Relaxed structures from a DFT study of these cases:
- tricarbonyl(trimethylenemethane)ruthenium adsorbed on a full inhibitor layer of pivalic acid (bound by tBuCOOH + OH* → C5H9O2* + H2O; 0.7 per nm²) on methylated amorphous SiO2 (a model of SiOCH), with 2.8 Si-CH3 and 1.4 OH per nm²
- the reaction O-H* + Ru(tmm)(CO)3 → O-Ru(CO)3(tmm·H)* (Ru(tmm)(CO)3 = tricarbonyl(trimethylenemethane)ruthenium) at a full inhibitor layer of pivalic acid (bound by tBuCOOH + OH* → C5H9O2* + H2O; 0.7 per nm²) on methylated amorphous SiO2 (a model of SiOCH), with 2.8 Si-CH3 and 1.4 OH per nm²
- the reaction [C5H9O2]* + Ru(tmm)(CO)3 → [C5H9O2]Ru(tmm)(CO)2* + CO (Ru(tmm)(CO)3 = tricarbonyl(trimethylenemethane)ruthenium) at a full inhibitor layer of pivalic acid (bound by tBuCOOH + OH* → C5H9O2* + H2O; 0.7 per nm²) on methylated amorphous SiO2 (a model of SiOCH), with 2.8 Si-CH3 and 1.4 OH per nm²
- the reaction Ru(tmm)(CO)3 → Ru(tmm)(CO)2* + CO (Ru(tmm)(CO)3 = tricarbonyl(trimethylenemethane)ruthenium) at a full inhibitor layer of pivalic acid (bound by tBuCOOH + OH* → C5H9O2* + H2O; 0.7 per nm²) on methylated amorphous SiO2 (a model of SiOCH), with 2.8 Si-CH3 and 1.4 OH per nm²

They can include metastable forms and reference structures, such as a clean host or a free molecule. Learned potentials proposed many of the starting structures, and made any amorphous part.

A slab (C16H34O60RuSi29), relaxed in r2SCAN+rVV10 with the first 34 atoms held:
140
Lattice="12.0481 0 0 -0.1842 12.0409 0 0 0 32.5" pbc="T T F"
H 6.495 8.504 6
H 1.397 2.37 6.221
H 5.891 4.253 6.189
H 11.44 11.547 6.236
O 0.269 11.591 6.618
O 0.771 2.226 6.933
O 8.161 3.645 7.092
H 10.633 4.226 7.212
Si 6.606 3.958 7.436
Si 6.571 8.685 7.449
Si 0.771 0.764 7.654
O 7.192 10.182 7.744
H 2.94 4.14 7.884
Si 9.444 3.98 8.027
O 5.941 2.668 8.148
O 7.549 7.546 8.092
O 5.076 8.57 8.086
O 2.237 0.405 8.21
O 6.488 5.182 8.481
O 9.145 0.083 8.704
O 11.695 0.874 8.784
O 9.067 5.368 8.81
O 3.884 10.753 8.875
O 9.703 2.679 8.951
Si 7.654 6.183 8.968
Si 7.948 10.878 9.001
Si 3.326 0.06 9.347
Si 10.2 1.178 9.301
Si 4.285 9.267 9.312
O 8.806 9.659 9.647
O 2.968 8.441 9.835
O 6.863 11.426 10.101
O 5.329 9.28 10.562
O 2.308 11.819 10.685
Si 3.013 4.298 9.33
O 3.009 5.894 9.464
O 4.476 1.163 9.658
Si 5.364 2.515 9.668
O 4.382 3.746 9.989
O 1.798 3.602 10.151
O 7.305 6.458 10.516
Si 2.85 7.022 10.577
O 6.535 2.626 10.808
O 10.321 1.092 10.905
Si 9.196 9.479 11.214
O 1.41 6.789 11.293
O 10.67 10.023 11.492
O 11.732 3.262 11.551
O 4.139 7.027 11.576
Si 1.307 3.311 11.67
O 9.018 7.964 11.717
Si 7.088 11.467 11.715
Si 10.466 2.342 11.923
O 9.037 3.16 11.866
Si 4.973 8.394 11.917
Si 7.577 2.413 12.033
Si 7.676 7.085 11.95
Si 1.999 0.293 12.134
O 7.933 0.846 12.065
O 8.169 10.349 12.099
O 1.975 1.927 12.206
O 0.302 11.831 12.27
O 6.413 7.958 12.517
O 1.695 4.571 12.645
O 5.859 11.271 12.746
Si 1.168 6.115 12.756
Si 11.443 10.618 12.776
O 3.993 9.226 12.89
O 8.012 5.958 13.032
O 2.749 11.582 13.218
O 0.283 9.371 13.289
O 10.74 1.832 13.424
O 11.709 6.116 13.369
O 7.074 2.76 13.537
H 9.213 3.886 13.741
O 1.934 7.177 13.738
O 10.417 11.248 13.893
Si 3.352 10.276 13.952
Si 1.136 8.482 14.338
Si 5.95 11.253 14.411
Si 10.289 0.7 14.473
O 9.175 4.276 14.625
Si 8.51 5.771 14.572
H 7.027 9.115 14.728
H 8.259 10.368 14.723
O 8.755 0.997 14.84
O 6.207 0.734 14.932
Si 7.361 1.868 14.909
Si 11.309 6.48 14.943
O 2.272 9.488 14.891
O 1.058 0.703 14.999
O 9.718 6.807 14.959
O 4.519 10.719 14.956
C 7.253 10.13 15.058
H 6.252 5.441 15.442
O 0.067 7.858 15.382
O 3.508 5.089 15.515
C 7.111 6.05 15.725
H 6.805 7.098 15.681
O 11.08 0.889 15.921
H 11.321 4.202 15.86
C 0.383 0.844 15.99
H 0.861 4.979 16.007
C 11.832 5.137 16.089
H 7.228 10.152 16.151
C 7.216 2.779 16.492
H 6.297 3.367 16.521
C 3.567 5.521 16.573
H 2.983 1.067 16.656
H 8.061 3.428 16.7
H 4.364 8.523 16.719
H 7.378 5.825 16.758
H 2.226 2.626 17.002
H 11.617 5.413 17.125
H 1.961 8.188 17.152
H 1.603 10.955 17.181
C 2.315 1.591 17.34
H 7.147 2.029 17.284
C 0.943 0.916 17.397
C 4.562 8.244 17.747
C 0.92 11.49 17.844
H -0.04 10.97 17.852
H 11.895 2.687 18.021
H 5.573 8.403 18.103
C 2.21 7.919 18.168
H 2.759 1.594 18.338
Ru 3.706 6.251 18.338
H 11.09 1.167 18.429
C 0.011 1.66 18.351
C 3.487 8.293 18.689
C 5.341 5.385 18.807
H 1.375 7.823 18.852
H 1.331 11.467 18.855
O 6.332 4.907 19.126
C 2.535 5.009 19.196
H 0.465 1.697 19.343
O 1.805 4.304 19.728
C 3.786 7.769 19.985
H 4.779 7.918 20.391
H 2.985 7.676 20.707

A slab (C16H34O60RuSi29), relaxed in r2SCAN+rVV10 with the first 34 atoms held:
140
Lattice="12.0481 0 0 -0.1842 12.0409 0 0 0 32.5" pbc="T T F"
H 6.495 8.504 6
H 1.397 2.37 6.221
H 5.891 4.253 6.189
H 11.44 11.547 6.236
O 0.269 11.591 6.618
O 0.771 2.226 6.933
O 8.161 3.645 7.092
H 10.633 4.226 7.212
Si 6.606 3.958 7.436
Si 6.571 8.685 7.449
Si 0.771 0.764 7.654
O 7.192 10.182 7.744
H 2.94 4.14 7.884
Si 9.444 3.98 8.027
O 5.941 2.668 8.148
O 7.549 7.546 8.092
O 5.076 8.57 8.086
O 2.237 0.405 8.21
O 6.488 5.182 8.481
O 9.145 0.083 8.704
O 11.695 0.874 8.784
O 9.067 5.368 8.81
O 3.884 10.753 8.875
O 9.703 2.679 8.951
Si 7.654 6.183 8.968
Si 7.948 10.878 9.001
Si 3.326 0.06 9.347
Si 10.2 1.178 9.301
Si 4.285 9.267 9.312
O 8.806 9.659 9.647
O 2.968 8.441 9.835
O 6.863 11.426 10.101
O 5.329 9.28 10.562
O 2.308 11.819 10.685
Si 3.012 4.298 9.331
O 3.012 5.893 9.462
O 4.476 1.163 9.658
Si 5.364 2.514 9.668
O 4.381 3.744 9.99
O 1.798 3.606 10.156
O 7.305 6.458 10.517
Si 2.852 7.022 10.576
O 6.535 2.628 10.808
O 10.321 1.09 10.906
Si 9.199 9.477 11.213
O 1.411 6.792 11.288
O 10.676 10.019 11.487
O 11.727 3.262 11.554
O 4.14 7.026 11.575
Si 1.302 3.313 11.673
O 9.018 7.963 11.718
Si 7.087 11.462 11.715
Si 10.466 2.336 11.928
O 9.037 3.153 11.876
Si 4.972 8.395 11.917
Si 7.573 2.409 12.035
Si 7.675 7.085 11.952
Si 2.004 0.292 12.136
O 7.928 0.843 12.064
O 8.174 10.349 12.097
O 1.969 1.928 12.211
O 0.312 11.819 12.28
O 6.411 7.959 12.517
O 1.685 4.576 12.651
Si 1.158 6.123 12.75
O 5.86 11.259 12.747
Si 11.447 10.605 12.777
O 3.986 9.224 12.886
O 8.004 5.958 13.036
O 2.768 11.595 13.217
O 11.694 6.138 13.346
O 0.276 9.352 13.29
O 10.751 1.821 13.426
O 7.063 2.755 13.537
H 9.204 3.881 13.733
O 1.93 7.169 13.743
Si 3.353 10.278 13.949
O 10.415 11.237 13.887
Si 1.136 8.477 14.35
Si 5.956 11.24 14.413
Si 10.286 0.687 14.47
O 9.172 4.267 14.618
Si 8.504 5.761 14.576
H 7.031 9.106 14.749
H 8.265 10.354 14.692
O 8.751 0.989 14.823
O 6.202 0.725 14.929
Si 7.357 1.858 14.906
Si 11.303 6.481 14.928
O 2.262 9.503 14.881
O 1.053 0.604 15.046
O 9.711 6.796 14.964
O 4.525 10.698 14.958
C 7.267 10.127 15.055
H 6.233 5.445 15.437
O 0.06 7.851 15.386
H 11.404 4.162 15.733
C 7.103 6.034 15.731
H 6.82 7.088 15.705
O 11.062 0.858 15.927
C 0.359 0.72 16.026
H 0.893 5.021 15.97
C 11.853 5.11 16.026
H 4.121 7.64 15.974
H 7.27 10.164 16.146
H 3.548 5.925 16.297
C 7.236 2.76 16.494
H 6.323 3.352 16.551
C 3.631 6.947 16.647
H 8.091 3.402 16.689
H 7.36 5.789 16.762
H 2.808 1.497 16.93
H 2.552 11.781 16.934
H 11.593 5.316 17.067
H 7.179 2.005 17.282
C 2.383 0.636 17.446
H 3.397 9.48 17.425
C 0.857 0.697 17.456
C 2.646 7.451 17.552
H 0.393 10.577 17.584
H 0.765 2.856 17.727
C 2.92 8.755 18.072
C 0.092 11.48 18.122
C 0.371 1.951 18.193
H 11.331 2.012 18.197
H 2.045 5.472 18.21
H 11.052 11.519 18.159
O 6.906 8.632 18.283
H 2.757 0.626 18.472
C 2.16 6.506 18.509
C 5.935 8.057 18.481
Ru 4.292 7.131 18.786
H 2.277 9.151 18.849
O 5.426 4.305 19.029
C 5.025 5.375 18.956
H 0.472 11.409 19.144
H 0.723 1.919 19.226
H 1.494 6.851 19.291
C 4.174 7.522 20.654
O 4.059 7.766 21.766

A slab (C16H34O60RuSi29), relaxed in r2SCAN+rVV10 with the first 34 atoms held:
140
Lattice="12.0481 0 0 -0.1842 12.0409 0 0 0 32.5" pbc="T T F"
H 6.495 8.504 6
H 1.397 2.37 6.221
H 5.891 4.253 6.189
H 11.44 11.547 6.236
O 0.269 11.591 6.618
O 0.771 2.226 6.933
O 8.161 3.645 7.092
H 10.633 4.226 7.212
Si 6.606 3.958 7.436
Si 6.571 8.685 7.449
Si 0.771 0.764 7.654
O 7.192 10.182 7.744
H 2.94 4.14 7.884
Si 9.444 3.98 8.027
O 5.941 2.668 8.148
O 7.549 7.546 8.092
O 5.076 8.57 8.086
O 2.237 0.405 8.21
O 6.488 5.182 8.481
O 9.145 0.083 8.704
O 11.695 0.874 8.784
O 9.067 5.368 8.81
O 3.884 10.753 8.875
O 9.703 2.679 8.951
Si 7.654 6.183 8.968
Si 7.948 10.878 9.001
Si 3.326 0.06 9.347
Si 10.2 1.178 9.301
Si 4.285 9.267 9.312
O 8.806 9.659 9.647
O 2.968 8.441 9.835
O 6.863 11.426 10.101
O 5.329 9.28 10.562
O 2.308 11.819 10.685
Si 3.014 4.297 9.331
O 3.011 5.893 9.463
O 4.476 1.163 9.659
Si 5.365 2.514 9.668
O 4.384 3.745 9.99
O 1.802 3.599 10.154
O 7.307 6.457 10.518
Si 2.85 7.021 10.576
O 6.54 2.627 10.804
O 10.323 1.092 10.906
Si 9.199 9.479 11.213
O 1.408 6.785 11.287
O 10.675 10.022 11.484
O 11.733 3.261 11.555
O 4.138 7.027 11.576
Si 1.308 3.312 11.673
O 9.02 7.965 11.717
Si 7.089 11.466 11.715
Si 10.472 2.336 11.93
O 9.042 3.155 11.879
Si 4.972 8.394 11.917
Si 7.577 2.413 12.033
Si 7.678 7.087 11.952
Si 2.002 0.291 12.134
O 7.931 0.846 12.065
O 8.172 10.349 12.098
O 1.972 1.926 12.216
O 0.305 11.828 12.278
O 6.413 7.958 12.517
O 1.696 4.573 12.647
O 5.862 11.268 12.748
Si 1.166 6.117 12.753
Si 11.44 10.616 12.776
O 3.993 9.229 12.888
O 8.016 5.963 13.037
O 2.761 11.589 13.215
O 0.271 9.368 13.297
O 10.758 1.822 13.429
O 11.709 6.118 13.37
O 7.062 2.765 13.531
H 9.21 3.888 13.737
O 1.932 7.184 13.728
O 10.392 11.241 13.874
Si 3.354 10.278 13.951
Si 1.135 8.482 14.339
Si 5.951 11.255 14.412
Si 10.277 0.689 14.468
O 9.177 4.274 14.622
Si 8.516 5.771 14.576
H 7.028 9.12 14.747
H 8.262 10.37 14.722
O 8.746 1.01 14.825
O 6.2 0.738 14.929
Si 7.351 1.875 14.903
Si 11.317 6.477 14.947
O 2.272 9.49 14.885
O 9.726 6.803 14.967
O 4.523 10.712 14.957
O 1.024 0.376 15.103
C 7.257 10.139 15.065
H 6.258 5.443 15.441
O 0.076 7.853 15.391
O 3.55 5.347 15.528
C 7.117 6.049 15.73
H 6.813 7.098 15.689
H 11.359 4.187 15.836
O 11.047 0.838 15.929
H 0.881 4.993 16.006
C 0.322 0.578 16.064
C 11.848 5.129 16.082
H 7.237 10.171 16.157
C 7.214 2.783 16.489
H 6.295 3.368 16.53
C 3.601 5.806 16.575
H 8.06 3.433 16.692
H 7.381 5.82 16.763
H 4.703 8.737 16.786
H 2.825 1.104 17.009
H 11.62 5.382 17.12
H 2.275 8.663 17.123
H 2.373 11.406 17.075
H 7.154 2.03 17.279
C 2.291 0.315 17.54
C 0.783 0.548 17.505
H 0.929 2.715 17.675
H 0.064 10.483 17.704
C 4.833 8.425 17.815
C 2.446 8.351 18.144
C 0.429 1.882 18.174
H 11.402 2.065 18.154
H 5.842 8.47 18.209
C -0.136 11.434 18.204
H 10.835 11.601 18.218
Ru 3.748 6.529 18.343
H 2.632 0.3 18.577
C 3.735 8.578 18.718
C 5.271 5.493 18.846
H 1.58 8.334 18.795
C 2.412 5.42 19.14
H 0.761 1.866 19.213
O 6.198 4.907 19.176
H 0.219 11.356 19.234
O 1.589 4.795 19.631
C 3.929 8.01 20.016
H 4.916 8.046 20.46
H 3.096 7.994 20.708

A slab (C9H28O57Si29), relaxed in r2SCAN+rVV10 with the first 34 atoms held:
123
Lattice="12.0481 0 0 -0.1842 12.0409 0 0 0 27.5" pbc="T T F"
H 6.495 8.504 6
H 1.397 2.37 6.221
H 5.891 4.253 6.189
H 11.44 11.547 6.235
O 0.269 11.591 6.618
O 0.771 2.226 6.933
O 8.161 3.645 7.092
H 10.633 4.226 7.212
Si 6.606 3.958 7.436
Si 6.571 8.685 7.449
Si 0.771 0.764 7.654
O 7.192 10.182 7.743
H 2.94 4.14 7.884
Si 9.444 3.98 8.027
O 5.941 2.668 8.148
O 7.549 7.546 8.092
O 5.076 8.57 8.086
O 2.237 0.405 8.21
O 6.488 5.182 8.481
O 9.145 0.083 8.704
O 11.695 0.874 8.784
O 9.067 5.368 8.81
O 3.884 10.753 8.875
O 9.703 2.679 8.951
Si 7.654 6.183 8.968
Si 7.948 10.878 9
Si 3.326 0.06 9.347
Si 10.2 1.178 9.301
Si 4.285 9.267 9.312
O 8.806 9.659 9.647
O 2.968 8.441 9.835
O 6.863 11.426 10.101
O 5.329 9.28 10.562
O 2.308 11.819 10.685
Si 3.012 4.299 9.33
O 3.011 5.894 9.463
O 4.476 1.163 9.658
Si 5.364 2.515 9.668
O 4.381 3.745 9.989
O 1.797 3.606 10.153
O 7.305 6.457 10.517
Si 2.851 7.022 10.577
O 6.535 2.628 10.809
O 10.321 1.092 10.905
Si 9.198 9.477 11.213
O 1.411 6.792 11.292
O 10.676 10.015 11.487
O 11.729 3.263 11.551
O 4.139 7.027 11.576
Si 1.304 3.312 11.671
O 9.016 7.963 11.718
Si 7.089 11.466 11.715
Si 10.467 2.34 11.925
O 9.037 3.159 11.871
Si 4.971 8.396 11.918
Si 7.576 2.412 12.034
Si 7.674 7.086 11.951
Si 2.001 0.291 12.136
O 7.933 0.846 12.063
O 8.174 10.351 12.098
O 1.972 1.926 12.205
O 0.307 11.821 12.274
O 6.411 7.959 12.516
O 1.689 4.573 12.648
O 5.861 11.27 12.745
Si 1.161 6.119 12.753
Si 11.449 10.604 12.773
O 3.989 9.227 12.888
O 8.005 5.959 13.035
O 2.752 11.585 13.221
O 0.282 9.356 13.29
O 10.746 1.827 13.423
O 11.698 6.128 13.355
O 7.072 2.756 13.539
H 9.207 3.885 13.737
O 1.931 7.167 13.745
O 10.421 11.238 13.887
Si 3.351 10.274 13.956
Si 1.138 8.476 14.35
Si 5.952 11.249 14.411
Si 10.293 0.689 14.467
O 9.172 4.272 14.622
Si 8.503 5.766 14.575
H 7.039 9.114 14.7
H 8.264 10.373 14.723
O 8.759 0.989 14.829
O 6.211 0.73 14.934
Si 7.367 1.861 14.906
Si 11.304 6.479 14.933
O 2.265 9.494 14.891
O 1.064 0.726 15.009
O 9.712 6.8 14.963
C 7.258 10.125 15.049
O 4.52 10.719 14.955
H 6.231 5.456 15.431
O 0.059 7.853 15.385
H 11.434 4.16 15.738
C 7.1 6.044 15.727
H 6.816 7.098 15.699
O 11.076 0.855 15.921
C 0.378 0.784 16
H 0.884 5.058 16.062
C 11.841 5.12 16.055
H 7.227 10.125 16.141
C 7.252 2.764 16.497
H 6.344 3.365 16.55
H 8.112 3.398 16.692
H 2.947 0.37 16.765
H 7.356 5.798 16.758
H 2.567 2.067 17.054
H 11.514 5.316 17.078
H 1.051 10.615 17.247
H 7.189 2.006 17.281
C 0.902 0.723 17.42
C 2.394 1.051 17.412
H 11.491 11.044 17.865
C 0.501 11.311 17.883
H 0.235 2.716 17.985
C 0.136 1.685 18.33
H 2.789 0.97 18.426
H 11.125 1.438 18.369
H 0.867 11.204 18.906
H 0.545 1.626 19.34

A slab (C16H34O60RuSi29), relaxed in r2SCAN+rVV10 with the first 34 atoms held:
140
Lattice="12.0481 0 0 -0.1842 12.0409 0 0 0 32.5" pbc="T T F"
H 6.495 8.504 6
H 1.397 2.37 6.221
H 5.891 4.253 6.189
H 11.44 11.547 6.236
O 0.269 11.591 6.618
O 0.771 2.226 6.933
O 8.161 3.645 7.092
H 10.633 4.226 7.212
Si 6.606 3.958 7.436
Si 6.571 8.685 7.449
Si 0.771 0.764 7.654
O 7.192 10.182 7.744
H 2.94 4.14 7.884
Si 9.444 3.98 8.027
O 5.941 2.668 8.148
O 7.549 7.546 8.092
O 5.076 8.57 8.086
O 2.237 0.405 8.21
O 6.488 5.182 8.481
O 9.145 0.083 8.704
O 11.695 0.874 8.784
O 9.067 5.368 8.81
O 3.884 10.753 8.875
O 9.703 2.679 8.951
Si 7.654 6.183 8.968
Si 7.948 10.878 9.001
Si 3.326 0.06 9.347
Si 10.2 1.178 9.301
Si 4.285 9.267 9.312
O 8.806 9.659 9.647
O 2.968 8.441 9.835
O 6.863 11.426 10.101
O 5.329 9.28 10.562
O 2.308 11.819 10.685
Si 3.025 4.283 9.323
O 3.043 5.88 9.449
O 4.476 1.16 9.66
Si 5.366 2.511 9.66
O 4.386 3.74 9.996
O 1.815 3.552 10.121
O 7.326 6.368 10.548
Si 2.863 7.013 10.551
O 6.552 2.642 10.764
O 10.356 1.102 10.905
O 1.401 6.762 11.213
Si 9.178 9.468 11.211
O 10.661 9.974 11.521
Si 1.337 3.276 11.646
O 11.766 3.273 11.558
O 4.127 7.037 11.58
O 9.01 7.938 11.633
O 9.07 3.198 11.73
Si 7.093 11.499 11.726
Si 10.471 2.38 11.902
Si 4.994 8.387 11.922
O 7.944 0.888 12.027
Si 7.629 2.47 11.957
Si 7.713 7.027 11.972
Si 1.962 0.25 12.128
O 8.151 10.348 12.099
O 1.957 1.884 12.22
O 0.273 11.775 12.282
O 6.431 7.92 12.496
O 1.796 4.549 12.58
Si 1.188 6.067 12.661
Si 11.399 10.584 12.816
O 5.887 11.345 12.807
O 4.071 9.216 12.96
O 8.129 6.049 13.181
O 2.675 11.498 13.203
O 11.737 5.977 13.267
O 10.704 1.87 13.418
O 7.136 2.887 13.442
O 0.172 9.333 13.435
O 1.921 7.143 13.653
O 10.344 11.264 13.868
H 10.017 8.302 13.979
Si 3.308 10.235 13.977
H 5.419 6.296 14.057
H 8.403 8.967 14.08
H 3.867 5.477 14.244
Si 10.206 0.716 14.421
Si 1.087 8.368 14.367
Si 5.829 11.466 14.468
C 9.107 8.312 14.579
O 8.657 0.997 14.732
H 5.361 4.655 14.711
C 4.856 5.618 14.691
Si 8.552 6.552 14.716
Si 7.351 1.995 14.803
O 6.07 0.995 14.882
Si 11.522 6.053 14.914
O 2.249 9.38 14.892
O 4.402 10.866 14.967
O 0.952 0.451 15.143
O 9.955 5.803 15.191
H 8.085 10.671 15.217
H 0.14 3.759 15.437
O 0.07 7.56 15.362
H 4.948 8.203 15.427
H 6.821 9.448 15.413
H 9.367 8.745 15.545
C 7.041 10.514 15.456
H 1.515 4.857 15.632
O 7.368 6.181 15.698
C 0.439 4.749 15.789
O 10.935 0.853 15.907
C 0.194 0.54 16.078
C 4.632 6.181 16.054
H 8.451 3.63 16.216
C 7.532 3.044 16.285
C 4.713 7.579 16.28
H 6.715 3.753 16.395
H 6.872 10.842 16.487
H 0.247 4.801 16.863
H 4.644 4.244 16.968
H 4.087 8.053 17.027
H 2.214 11.277 17.028
H 7.585 2.414 17.176
C 4.55 5.308 17.15
H 2.605 0.964 17.292
H -0.077 10.191 17.301
C 0.557 0.277 17.525
Ru 6.418 6.675 17.46
C 2.066 0.079 17.635
C 7.603 8.147 17.716
C 11.684 11.031 17.939
H 10.602 11.158 17.881
H 3.973 5.573 18.028
O 8.309 8.997 18.002
H 0.6 2.373 18.111
H 11.069 1.602 18.324
C 0.096 1.448 18.4
C 7.53 5.445 18.441
H 2.149 11.93 18.676
C 5.511 7.17 19.013
H -0.098 10.78 18.968
O 8.163 4.743 19.078
H 0.345 1.238 19.442
O 4.97 7.498 19.969

A slab (C16H34O60RuSi29), relaxed in r2SCAN+rVV10 with the first 34 atoms held:
140
Lattice="12.0481 0 0 -0.1842 12.0409 0 0 0 32.5" pbc="T T F"
H 6.495 8.504 6
H 1.397 2.37 6.221
H 5.891 4.253 6.189
H 11.44 11.547 6.236
O 0.269 11.591 6.618
O 0.771 2.226 6.933
O 8.161 3.645 7.092
H 10.633 4.226 7.212
Si 6.606 3.958 7.436
Si 6.571 8.685 7.449
Si 0.771 0.764 7.654
O 7.192 10.182 7.744
H 2.94 4.14 7.884
Si 9.444 3.98 8.027
O 5.941 2.668 8.148
O 7.549 7.546 8.092
O 5.076 8.57 8.086
O 2.237 0.405 8.21
O 6.488 5.182 8.481
O 9.145 0.083 8.704
O 11.695 0.874 8.784
O 9.067 5.368 8.81
O 3.884 10.753 8.875
O 9.703 2.679 8.951
Si 7.654 6.183 8.968
Si 7.948 10.878 9.001
Si 3.326 0.06 9.347
Si 10.2 1.178 9.301
Si 4.285 9.267 9.312
O 8.806 9.659 9.647
O 2.968 8.441 9.835
O 6.863 11.426 10.101
O 5.329 9.28 10.562
O 2.308 11.819 10.685
Si 3.029 4.286 9.324
O 3.046 5.882 9.453
O 4.475 1.16 9.659
Si 5.365 2.51 9.657
O 4.391 3.74 9.995
O 1.821 3.556 10.124
O 7.324 6.353 10.554
Si 2.859 7.015 10.556
O 6.559 2.629 10.751
O 10.362 1.106 10.905
O 1.395 6.76 11.215
Si 9.177 9.466 11.21
O 10.657 9.97 11.538
Si 1.337 3.281 11.648
O 11.767 3.281 11.551
O 4.119 7.042 11.59
O 9.004 7.931 11.61
O 9.07 3.202 11.728
Si 7.097 11.502 11.725
Si 10.474 2.387 11.897
Si 7.634 2.461 11.944
Si 4.993 8.389 11.924
O 7.967 0.883 12.018
Si 7.707 7.029 11.974
Si 1.964 0.253 12.128
O 8.144 10.341 12.097
O 1.957 1.888 12.221
O 0.272 11.784 12.273
O 6.43 7.923 12.493
O 1.787 4.552 12.588
Si 1.183 6.071 12.668
Si 11.402 10.597 12.823
O 5.892 11.371 12.81
O 4.08 9.231 12.957
O 8.131 6.091 13.215
O 2.674 11.502 13.207
O 11.735 5.987 13.29
O 10.71 1.887 13.417
O 7.119 2.867 13.421
O 0.197 9.361 13.445
O 1.918 7.156 13.647
H 10.121 8.307 13.843
O 10.349 11.284 13.873
H 8.55 9.068 13.995
Si 3.321 10.243 13.98
Si 10.217 0.737 14.426
Si 1.102 8.385 14.372
C 9.24 8.389 14.479
Si 5.846 11.465 14.472
O 8.669 1.018 14.748
Si 8.593 6.674 14.707
H 5.134 7.122 14.718
Si 7.356 2.009 14.799
O 6.098 0.985 14.923
Si 11.524 6.083 14.936
O 2.277 9.377 14.902
H 5.135 5.381 15.032
O 4.415 10.875 14.971
O 0.955 0.422 15.129
H 3.627 6.31 15.132
O 9.95 5.874 15.231
H 8.099 10.675 15.222
C 4.703 6.334 15.331
H 6.873 9.398 15.279
O 0.092 7.581 15.376
H 9.563 8.834 15.42
C 7.055 10.465 15.417
H 0.062 3.778 15.487
H 1.482 4.821 15.646
O 7.388 6.479 15.722
C 0.406 4.761 15.819
O 10.958 0.892 15.907
C 0.219 0.58 16.072
H 6.889 4.026 16.106
C 7.545 3.162 16.201
H 8.568 3.549 16.188
H 4.988 8.735 16.497
H 6.85 10.702 16.466
C 4.869 6.611 16.787
H 0.229 4.836 16.895
H 2.701 0.913 17.144
H 2.165 11.233 17.08
H 7.378 2.671 17.161
C 5.016 7.942 17.234
H 5.121 4.542 17.295
C 0.617 0.426 17.526
H 11.843 10.379 17.547
C 2.11 0.119 17.602
C 5.09 5.55 17.69
Ru 6.984 6.86 17.71
C 8.153 8.372 17.776
H 0.871 2.558 17.891
O 8.831 9.273 17.951
C 11.664 11.302 18.105
H 10.597 11.517 18.082
H 11.281 1.967 18.212
C 8.333 5.586 18.203
H 4.671 8.225 18.222
C 0.292 1.72 18.283
H 2.407 0.019 18.648
O 9.147 4.873 18.561
H 4.753 5.628 18.717
H -0.084 11.133 19.142
H 0.549 1.593 19.337
C 6.558 7.148 19.505
O 6.318 7.326 20.611
